Relaxed structures: P213 RhSi(100) on Fd-3m LaNi2(100)

5 cells of RhSi(100) on 4 of LaNi2(100), with [02-1] along [011]; the film is strained by −1.6% and −1.6% in the plane and +2.5% along its normal. The learned potential PET-MAD placed the film on the substrate, for up to three pairs of terminations. DFT then relaxed up to 6 Å on each side of the interface, with the rest of the substrate held and the rest of the film rigid, and the same atoms of each slab alone.

The interface (28 La, 56 Ni, 50 Rh and 50 Si atoms), relaxed in r2SCAN+rVV10:
184
Lattice="10.2909 0 0 0 10.2909 0 0 0 38.4" pbc="T T F"
La 2.571 5.134 7.283
La 7.716 5.134 7.283
La 2.571 10.28 7.283
La 7.716 10.28 7.283
Ni 0 1.243 8.372
Ni 5.145 1.243 8.372
Ni 0 3.894 8.378
Ni 5.146 3.894 8.378
Ni 0 6.389 8.372
Ni 5.145 6.389 8.372
Ni 0 9.039 8.378
Ni 5.146 9.039 8.378
La 2.573 2.563 9.145
La 7.718 2.563 9.145
La 2.573 7.708 9.145
La 7.718 7.708 9.145
Ni 1.337 5.142 10.036
Ni 3.805 5.142 10.038
Ni 6.483 5.142 10.036
Ni 8.951 5.142 10.038
Ni 1.337 10.287 10.036
Ni 3.805 10.288 10.038
Ni 6.483 10.287 10.036
Ni 8.951 10.288 10.038
La 0.002 2.573 10.979
La 5.148 2.573 10.979
La 0.002 7.718 10.979
La 5.148 7.718 10.979
Ni 2.574 1.291 11.865
Ni 7.719 1.291 11.865
Ni 2.574 3.853 11.864
Ni 7.719 3.853 11.864
Ni 2.574 6.437 11.865
Ni 7.719 6.437 11.865
Ni 2.574 8.998 11.864
Ni 7.719 8.998 11.864
La 0 0 12.767
La 5.145 0 12.767
La 0 5.145 12.767
La 5.145 5.145 12.767
Ni 1.286 2.573 13.676
Ni 3.859 2.573 13.676
Ni 6.432 2.573 13.676
Ni 9.005 2.573 13.676
Ni 1.286 7.718 13.676
Ni 3.859 7.718 13.676
Ni 6.432 7.718 13.676
Ni 9.005 7.718 13.676
La 2.607 0.018 14.592
La 7.676 4.986 14.617
La 2.589 5.176 14.565
La 7.703 0.128 14.681
Ni 10.244 3.827 15.445
Ni 0.003 6.419 15.425
Ni 5.155 6.487 15.444
Ni 10.286 8.903 15.417
Ni 5.182 9.035 15.438
Ni 10.229 1.271 15.46
Ni 5.219 1.437 15.498
Ni 5.166 3.866 15.502
La 2.41 2.695 16.432
La 7.706 7.617 16.5
La 2.677 7.66 16.465
Ni 1.334 10.154 16.995
Ni 3.945 0.16 17.093
La 8.004 2.63 17.114
Ni 6.442 0.111 17.177
Ni 9.019 5.151 17.151
Ni 3.925 5.29 17.232
Ni 6.374 5.261 17.215
Ni 9.03 10.03 17.184
Ni 1.14 5.092 17.264
Ni 2.729 1.428 18.731
La 5.161 3.076 18.658
La 0.213 7.101 18.795
La 5.167 8.628 18.799
Ni 2.561 9.307 18.843
Ni 2.528 4.036 18.91
La 0.125 1.133 18.961
Ni 8.02 8.699 19.02
Ni 9.823 4.154 19.15
Ni 3.043 6.449 19.198
Ni 7.516 0.614 19.296
Ni 7.648 5.464 19.276
Rh 7.716 2.86 20.65
Si 2.501 2.719 20.776
Si 7.911 7.189 20.788
Rh 3.6 0.585 20.885
Si 5.967 0.996 20.893
Si 3.79 5.065 20.891
Rh 5.442 6.833 20.873
Si 1.82 9.171 20.935
Rh 1.359 4.955 20.96
Rh 9.681 8.996 20.996
Si 10.133 3.157 21.117
Si 6.567 4.819 21.354
Si 8.556 0.782 21.565
Rh 4.961 3.068 21.767
Rh 8.943 5.175 21.782
Rh 6.975 9.216 21.783
Rh 0.899 1.049 21.85
Si 0.322 6.929 21.861
Rh 2.83 7.17 21.876
Si 4.492 8.895 21.88
Rh 5.129 0.613 23.242
Si 6.8 2.446 23.219
Rh 9.187 2.629 23.218
Rh 3.043 4.679 23.237
Rh 7.109 6.749 23.208
Si 2.716 0.434 23.27
Si 0.631 4.467 23.259
Si 4.716 6.485 23.274
Si 8.822 8.589 23.289
Rh 0.996 8.865 23.286
Si 10.253 0.628 24.138
Si 4.051 2.681 24.093
Si 8.162 4.733 24.096
Si 2.027 6.783 24.15
Si 6.156 8.834 24.122
Rh 7.771 0.365 24.166
Rh 5.711 4.474 24.196
Rh 9.809 6.53 24.168
Rh 3.666 8.607 24.189
Rh 1.567 2.454 24.261
Rh 3.454 0.758 25.629
Si 5.873 1.001 25.645
Rh 7.566 2.816 25.618
Rh 1.385 4.898 25.618
Si 3.805 5.095 25.64
Rh 5.501 6.93 25.612
Si 7.912 7.153 25.644
Rh 9.604 8.983 25.625
Si 9.972 3.057 25.662
Si 1.746 9.234 25.659
Si 8.562 0.73 26.522
Rh 0.745 0.985 26.538
Si 2.387 2.788 26.522
Rh 4.862 3.043 26.538
Si 6.504 4.846 26.522
Rh 8.978 5.101 26.538
Si 0.329 6.904 26.522
Rh 2.803 7.159 26.538
Si 4.445 8.963 26.522
Rh 6.92 9.217 26.538
Si 2.663 0.353 28.023
Rh 5.094 0.592 27.985
Si 6.779 2.411 28.023
Rh 9.21 2.65 27.985
Si 0.605 4.47 28.023
Rh 3.036 4.708 27.985
Si 4.721 6.528 28.023
Rh 7.152 6.766 27.985
Si 8.837 8.586 28.023
Rh 0.977 8.824 27.985
Rh 7.791 0.351 28.856
Si 10.251 0.611 28.909
Rh 1.616 2.409 28.856
Si 4.077 2.669 28.909
Rh 5.733 4.467 28.856
Si 8.193 4.727 28.909
Rh 9.849 6.525 28.856
Si 2.019 6.786 28.909
Rh 3.675 8.584 28.856
Si 6.135 8.844 28.909
Rh 3.453 0.717 30.328
Rh 7.569 2.775 30.328
Rh 1.395 4.833 30.328
Rh 5.511 6.891 30.328
Rh 9.628 8.949 30.328
Si 5.853 0.99 30.484
Si 9.97 3.048 30.484
Si 3.795 5.106 30.484
Si 7.911 7.165 30.484
Si 1.737 9.223 30.484
Si 8.633 0.747 31.17
Rh 0.737 1.038 31.159
Si 2.459 2.805 31.17
Rh 4.854 3.097 31.159
Si 6.575 4.863 31.17
Rh 8.97 5.155 31.159
Si 0.401 6.921 31.17
Rh 2.796 7.213 31.159
Si 4.517 8.979 31.17
Rh 6.912 9.271 31.159

The strained slab of P213 RhSi(100) alone (50 Rh and 50 Si atoms), relaxed in r2SCAN+rVV10:
100
Lattice="10.2909 0 0 0 10.2909 0 0 0 24" pbc="T T F"
Rh 3.508 0.719 6.886
Si 5.954 1.073 6.933
Rh 7.624 2.777 6.886
Si 10.071 3.131 6.932
Rh 1.45 4.835 6.886
Si 3.896 5.189 6.932
Rh 5.566 6.894 6.886
Si 8.012 7.247 6.932
Rh 9.683 8.952 6.886
Si 1.838 9.305 6.932
Si 8.619 0.717 7.617
Si 2.444 2.775 7.617
Si 6.561 4.833 7.617
Si 0.386 6.892 7.617
Si 4.502 8.95 7.617
Rh 0.767 1.043 7.74
Rh 4.883 3.101 7.74
Rh 9 5.159 7.74
Rh 2.825 7.217 7.74
Rh 6.942 9.275 7.74
Si 2.697 0.384 9.172
Rh 5.129 0.624 9.198
Si 6.813 2.442 9.172
Rh 9.245 2.682 9.197
Si 0.639 4.5 9.171
Rh 3.071 4.74 9.197
Si 4.755 6.558 9.171
Rh 7.187 6.798 9.197
Si 8.872 8.616 9.171
Rh 1.012 8.857 9.197
Rh 7.815 0.386 10.074
Si 10.281 0.636 10.059
Rh 1.64 2.445 10.074
Si 4.106 2.694 10.059
Rh 5.756 4.503 10.074
Si 8.223 4.752 10.059
Rh 9.873 6.561 10.074
Si 2.048 6.811 10.059
Rh 3.698 8.619 10.074
Si 6.164 8.869 10.059
Rh 3.457 0.771 11.545
Rh 7.573 2.83 11.545
Rh 1.399 4.888 11.545
Rh 5.515 6.946 11.545
Rh 9.631 9.004 11.545
Si 5.889 1.012 11.563
Si 10.005 3.071 11.563
Si 3.831 5.129 11.563
Si 7.947 7.187 11.563
Si 1.773 9.245 11.563
Si 8.584 0.756 12.431
Rh 0.767 1.011 12.448
Si 2.409 2.814 12.431
Rh 4.883 3.069 12.448
Si 6.526 4.872 12.431
Rh 9 5.127 12.448
Si 0.351 6.93 12.431
Rh 2.825 7.185 12.448
Si 4.467 8.989 12.431
Rh 6.942 9.243 12.448
Si 2.685 0.379 13.933
Rh 5.116 0.618 13.894
Si 6.801 2.438 13.933
Rh 9.232 2.676 13.894
Si 0.627 4.496 13.933
Rh 3.058 4.734 13.894
Si 4.743 6.554 13.933
Rh 7.174 6.792 13.894
Si 8.859 8.612 13.933
Rh 0.999 8.85 13.894
Rh 7.813 0.377 14.765
Si 10.273 0.637 14.818
Rh 1.638 2.435 14.765
Si 4.099 2.695 14.818
Rh 5.755 4.493 14.765
Si 8.215 4.753 14.818
Rh 9.871 6.551 14.765
Si 2.041 6.812 14.818
Rh 3.696 8.61 14.765
Si 6.157 8.87 14.818
Rh 3.475 0.743 16.237
Rh 7.591 2.801 16.237
Rh 1.417 4.859 16.237
Rh 5.533 6.917 16.237
Rh 9.65 8.976 16.237
Si 5.875 1.016 16.393
Si 9.992 3.074 16.393
Si 3.817 5.132 16.393
Si 7.933 7.191 16.393
Si 1.759 9.249 16.393
Si 8.655 0.773 17.079
Rh 0.759 1.065 17.068
Si 2.481 2.831 17.079
Rh 4.876 3.123 17.068
Si 6.597 4.889 17.079
Rh 8.992 5.181 17.068
Si 0.423 6.947 17.079
Rh 2.818 7.239 17.068
Si 4.539 9.005 17.079
Rh 6.934 9.297 17.068

The interface (28 La, 56 Ni, 50 Rh and 50 Si atoms), relaxed in r2SCAN+rVV10:
184
Lattice="10.2909 0 0 0 10.2909 0 0 0 38.4" pbc="T T F"
La 2.554 2.595 6.848
La 7.7 2.595 6.848
La 2.554 7.74 6.848
La 7.7 7.74 6.848
Ni 2.533 0.008 7.319
Ni 7.679 0.008 7.319
Ni 2.533 5.153 7.319
Ni 7.679 5.153 7.319
La 5.144 0.013 9.152
La 10.29 0.013 9.152
Ni 2.575 1.357 9.235
Ni 7.72 1.357 9.235
Ni 2.577 3.792 9.237
Ni 7.722 3.792 9.237
La 5.144 5.158 9.152
La 10.29 5.158 9.152
Ni 2.575 6.502 9.235
Ni 7.72 6.502 9.235
Ni 2.577 8.937 9.237
Ni 7.722 8.937 9.237
Ni 1.204 2.573 10.822
Ni 3.943 2.573 10.821
Ni 6.35 2.573 10.822
Ni 9.089 2.573 10.821
Ni 1.204 7.719 10.822
Ni 3.943 7.718 10.821
Ni 6.35 7.719 10.822
Ni 9.089 7.718 10.821
La 2.569 5.143 11.606
La 7.715 5.143 11.606
La 2.569 10.289 11.606
La 7.715 10.289 11.606
Ni 5.144 1.255 12.537
Ni 10.29 1.255 12.537
Ni 0 3.892 12.54
Ni 5.145 3.892 12.54
Ni 5.144 6.4 12.537
Ni 10.29 6.4 12.537
Ni 0 9.038 12.54
Ni 5.145 9.038 12.54
La 2.573 2.573 13.431
La 7.718 2.573 13.431
La 2.573 7.718 13.431
La 7.718 7.718 13.431
Ni 6.492 0.004 14.246
Ni 1.278 0.01 14.29
Ni 8.989 0.005 14.275
Ni 3.867 5.124 14.3
Ni 6.405 5.161 14.34
Ni 3.813 10.288 14.26
Ni 1.203 5.116 14.35
Ni 9.03 5.161 14.373
La 10.258 2.314 15.336
La 10.192 7.972 15.306
La 5.191 2.124 15.422
La 5.22 8.112 15.4
Ni 2.479 6.335 16.02
Ni 2.583 1.191 16.105
Ni 7.788 1.248 16.071
Ni 2.515 3.822 16.06
Ni 7.742 3.958 16.099
Ni 7.708 6.442 16.138
Ni 2.533 9.119 16.072
Ni 7.726 9.142 16.13
La 4.977 5.068 16.89
La 10.282 5.099 17.304
Ni 3.832 7.746 17.503
Ni 1.1 7.65 17.55
Ni 3.911 2.42 17.737
Ni 1.24 2.566 17.73
Ni 6.561 2.607 17.701
Ni 8.954 2.626 17.812
Ni 6.458 7.827 17.84
Ni 8.89 7.802 17.82
La 1.037 0.034 18.347
La 7.935 0.202 18.987
La 4.616 10.225 19.103
La 7.444 5.499 19.239
Ni 4.961 6.698 19.307
La 2.756 3.736 19.544
La 2.436 7.523 19.615
Ni 5.526 2.861 19.675
Ni 10.034 2.283 19.856
Ni 9.933 7.397 19.876
Rh 10.047 9.896 21.176
Rh 7.856 3.647 21.311
Si 0.005 3.967 21.324
Si 8.299 8.077 21.288
Si 2.205 10.155 21.312
Si 4.317 5.952 21.398
Rh 5.929 7.804 21.359
Rh 3.829 1.64 21.469
Si 6.28 1.825 21.465
Rh 1.69 5.667 21.534
Si 8.991 1.617 21.917
Si 0.605 7.818 22.136
Si 4.829 9.818 22.24
Rh 1.113 1.876 22.265
Rh 5.225 3.926 22.333
Si 6.844 5.721 22.292
Rh 9.315 5.982 22.278
Rh 7.358 10.122 22.252
Si 2.739 3.635 22.445
Rh 3.216 8.046 22.372
Si 2.987 1.19 23.745
Si 7.121 3.273 23.746
Rh 9.505 3.491 23.687
Si 5.095 7.429 23.746
Rh 7.502 7.667 23.717
Si 9.188 9.492 23.705
Rh 1.288 9.669 23.677
Rh 5.452 1.447 23.759
Si 0.885 5.322 23.826
Rh 3.379 5.59 23.777
Si 0.269 1.465 24.573
Si 4.416 3.533 24.646
Si 8.522 5.595 24.602
Rh 10.15 7.41 24.648
Si 2.336 7.668 24.63
Si 6.492 9.714 24.62
Rh 8.111 1.234 24.678
Rh 1.9 3.264 24.686
Rh 6.057 5.36 24.657
Rh 3.989 9.485 24.685
Rh 3.765 1.631 26.111
Si 6.201 1.858 26.147
Rh 7.889 3.689 26.103
Si 0.003 3.909 26.141
Rh 1.699 5.741 26.114
Si 4.136 5.984 26.143
Rh 5.837 7.801 26.109
Si 8.258 8.038 26.133
Rh 9.955 9.856 26.102
Si 2.071 10.093 26.13
Si 8.89 1.601 27.008
Rh 1.073 1.856 27.025
Si 2.716 3.659 27.008
Rh 5.19 3.914 27.025
Si 6.832 5.717 27.008
Rh 9.306 5.972 27.025
Si 0.657 7.775 27.008
Rh 3.132 8.03 27.025
Si 4.774 9.834 27.008
Rh 7.248 10.088 27.025
Si 2.991 1.224 28.509
Rh 5.422 1.462 28.471
Si 7.108 3.282 28.509
Rh 9.539 3.521 28.471
Si 0.933 5.341 28.509
Rh 3.364 5.579 28.471
Si 5.049 7.399 28.509
Rh 7.48 7.637 28.471
Si 9.166 9.457 28.509
Rh 1.306 9.695 28.471
Rh 8.119 1.222 29.342
Rh 1.945 3.28 29.342
Rh 6.061 5.338 29.342
Rh 10.177 7.396 29.342
Rh 4.003 9.454 29.342
Si 0.289 1.482 29.395
Si 4.405 3.54 29.395
Si 8.522 5.598 29.395
Si 2.347 7.656 29.395
Si 6.463 9.715 29.395
Rh 3.781 1.588 30.814
Rh 7.898 3.646 30.814
Rh 1.723 5.704 30.814
Rh 5.84 7.762 30.814
Rh 9.956 9.82 30.814
Si 6.182 1.861 30.97
Si 0.007 3.919 30.97
Si 4.123 5.977 30.97
Si 8.24 8.036 30.97
Si 2.065 10.094 30.97
Rh 1.066 1.909 31.645
Rh 5.182 3.968 31.645
Rh 9.299 6.026 31.645
Rh 3.124 8.084 31.645
Rh 7.24 10.142 31.645
Si 8.962 1.617 31.656
Si 2.787 3.676 31.656
Si 6.903 5.734 31.656
Si 0.729 7.792 31.656
Si 4.845 9.85 31.656

The interface (28 La, 56 Ni, 50 Rh and 50 Si atoms), relaxed in r2SCAN+rVV10:
184
Lattice="10.2909 0 0 0 10.2909 0 0 0 38.4" pbc="T T F"
Ni 0.004 1.285 7.48
Ni 5.149 1.285 7.48
La 2.572 2.581 7.521
La 7.718 2.581 7.521
Ni 0.002 3.862 7.483
Ni 5.147 3.862 7.483
Ni 0.004 6.431 7.48
Ni 5.149 6.431 7.48
La 2.572 7.727 7.521
La 7.718 7.727 7.521
Ni 0.002 9.008 7.483
Ni 5.147 9.008 7.483
Ni 1.368 0.002 9.006
Ni 3.78 0 9.008
Ni 6.513 0.002 9.006
Ni 8.926 0 9.008
Ni 1.368 5.147 9.006
Ni 3.78 5.145 9.008
Ni 6.513 5.147 9.006
Ni 8.926 5.145 9.008
La 0.001 2.571 9.812
La 5.146 2.571 9.812
La 0.001 7.716 9.812
La 5.146 7.716 9.812
Ni 2.575 1.32 10.733
Ni 7.72 1.32 10.733
Ni 2.573 3.825 10.731
Ni 7.719 3.825 10.731
Ni 2.575 6.466 10.733
Ni 7.72 6.466 10.733
Ni 2.573 8.971 10.731
Ni 7.719 8.971 10.731
La 0.002 5.143 11.622
La 5.147 5.143 11.622
La 0.002 10.288 11.622
La 5.147 10.288 11.622
Ni 1.286 2.573 12.544
Ni 3.859 2.573 12.544
Ni 6.432 2.573 12.544
Ni 9.005 2.573 12.544
Ni 1.286 7.718 12.544
Ni 3.859 7.718 12.544
Ni 6.432 7.718 12.544
Ni 9.005 7.718 12.544
La 2.573 0 13.454
La 7.718 0 13.454
La 2.573 5.145 13.454
La 7.718 5.145 13.454
Ni 0.044 3.847 14.241
Ni 0.039 1.332 14.307
Ni 5.163 1.254 14.334
Ni 5.183 3.847 14.286
Ni 10.261 6.518 14.283
Ni 5.193 6.457 14.397
Ni 5.208 8.953 14.417
Ni 10.224 8.965 14.369
La 7.969 2.629 15.207
La 2.572 7.676 15.339
La 2.479 2.499 15.39
La 7.693 7.78 15.6
Ni 1.244 5.174 15.891
Ni 9.103 5.191 15.919
Ni 8.983 0.118 15.999
Ni 3.785 10.176 16.029
Ni 3.982 5.09 16.12
Ni 6.527 5.178 16.127
Ni 1.109 10.261 16.068
Ni 6.372 10.269 16.331
La 5.344 2.585 16.755
La 10.287 2.915 17.36
La 0.059 7.388 17.515
La 5.119 7.62 17.525
Ni 2.198 8.946 17.789
Ni 7.534 1.582 18.011
Ni 8.307 4.979 18.12
Ni 1.669 0.963 18.207
Ni 3.085 2.904 18.367
La 2.095 5.207 18.595
La 9.376 10.168 18.68
La 4.164 0.39 18.778
Ni 6.759 9.457 18.878
La 5.919 4.652 19.042
Ni 8.1 7.341 19.294
Ni 3.078 7.59 19.478
Si 8.508 3.253 19.71
Si 1.787 1.746 20.416
Rh 9.671 5.305 20.423
Rh 5.601 7.51 20.597
Rh 1.456 9.521 20.563
Rh 7.587 1.33 20.673
Si 9.927 7.784 20.66
Rh 3.571 3.445 20.785
Si 3.791 5.901 20.932
Si 5.898 9.932 20.942
Si 7.64 6.333 21.341
Rh 10.015 2.654 21.431
Si 3.492 8.526 21.527
Si 9.686 0.199 21.646
Si 5.583 2.333 21.553
Si 1.405 4.343 21.571
Rh 7.907 8.882 21.648
Rh 3.761 0.704 21.703
Rh 1.622 6.836 21.662
Rh 5.793 4.915 21.846
Si 9.239 4.53 22.938
Rh 1.288 0.835 23.031
Rh 9.453 6.921 22.972
Si 1.045 8.723 23.046
Si 7.251 0.492 23.097
Si 3.107 2.558 23.114
Rh 7.468 2.896 23.06
Rh 3.297 4.977 23.137
Rh 5.4 9.068 23.109
Si 5.166 6.702 23.173
Si 9.534 1.897 23.901
Rh 5.192 1.46 24.037
Rh 1.011 3.518 23.954
Si 5.44 3.919 24.022
Si 1.262 6.002 23.954
Rh 3.088 7.661 23.998
Si 7.503 8.016 23.96
Rh 9.301 9.663 23.991
Si 3.348 10.125 23.987
Rh 7.282 5.543 24.071
Rh 7.645 1.243 25.447
Rh 9.705 5.37 25.435
Si 1.666 1.61 25.457
Rh 3.481 3.295 25.46
Si 7.874 3.656 25.473
Si 3.735 5.734 25.489
Rh 5.556 7.428 25.471
Si 9.904 7.772 25.476
Rh 1.434 9.478 25.451
Si 5.809 9.854 25.498
Si 9.654 0.192 26.351
Rh 3.734 0.608 26.367
Si 5.537 2.25 26.351
Rh 9.909 2.666 26.367
Si 1.421 4.308 26.351
Rh 5.792 4.724 26.367
Si 7.596 6.366 26.351
Rh 1.676 6.782 26.367
Si 3.479 8.424 26.351
Rh 7.85 8.841 26.367
Rh 1.283 0.84 27.814
Rh 7.457 2.898 27.814
Rh 3.341 4.956 27.814
Rh 9.515 7.015 27.814
Rh 5.399 9.073 27.814
Si 7.219 0.467 27.852
Si 3.103 2.526 27.852
Si 9.277 4.584 27.852
Si 5.161 6.642 27.852
Si 1.044 8.7 27.852
Rh 5.158 1.479 28.685
Si 9.535 1.881 28.738
Rh 1.042 3.537 28.685
Si 5.418 3.939 28.738
Rh 7.216 5.595 28.685
Si 1.302 5.998 28.738
Rh 3.1 7.653 28.685
Si 7.477 8.056 28.738
Rh 9.275 9.712 28.685
Si 3.36 10.114 28.738
Rh 7.582 1.258 30.156
Rh 3.466 3.316 30.156
Rh 9.64 5.374 30.156
Rh 5.524 7.432 30.156
Rh 1.408 9.49 30.156
Si 1.681 1.6 30.313
Si 7.856 3.658 30.313
Si 3.739 5.716 30.313
Si 9.914 7.774 30.313
Si 5.798 9.832 30.313
Si 9.67 0.263 30.998
Rh 3.788 0.6 30.988
Si 5.554 2.321 30.998
Rh 9.962 2.658 30.988
Si 1.438 4.38 30.998
Rh 5.846 4.716 30.988
Si 7.612 6.438 30.998
Rh 1.73 6.775 30.988
Si 3.496 8.496 30.998
Rh 7.904 8.833 30.988
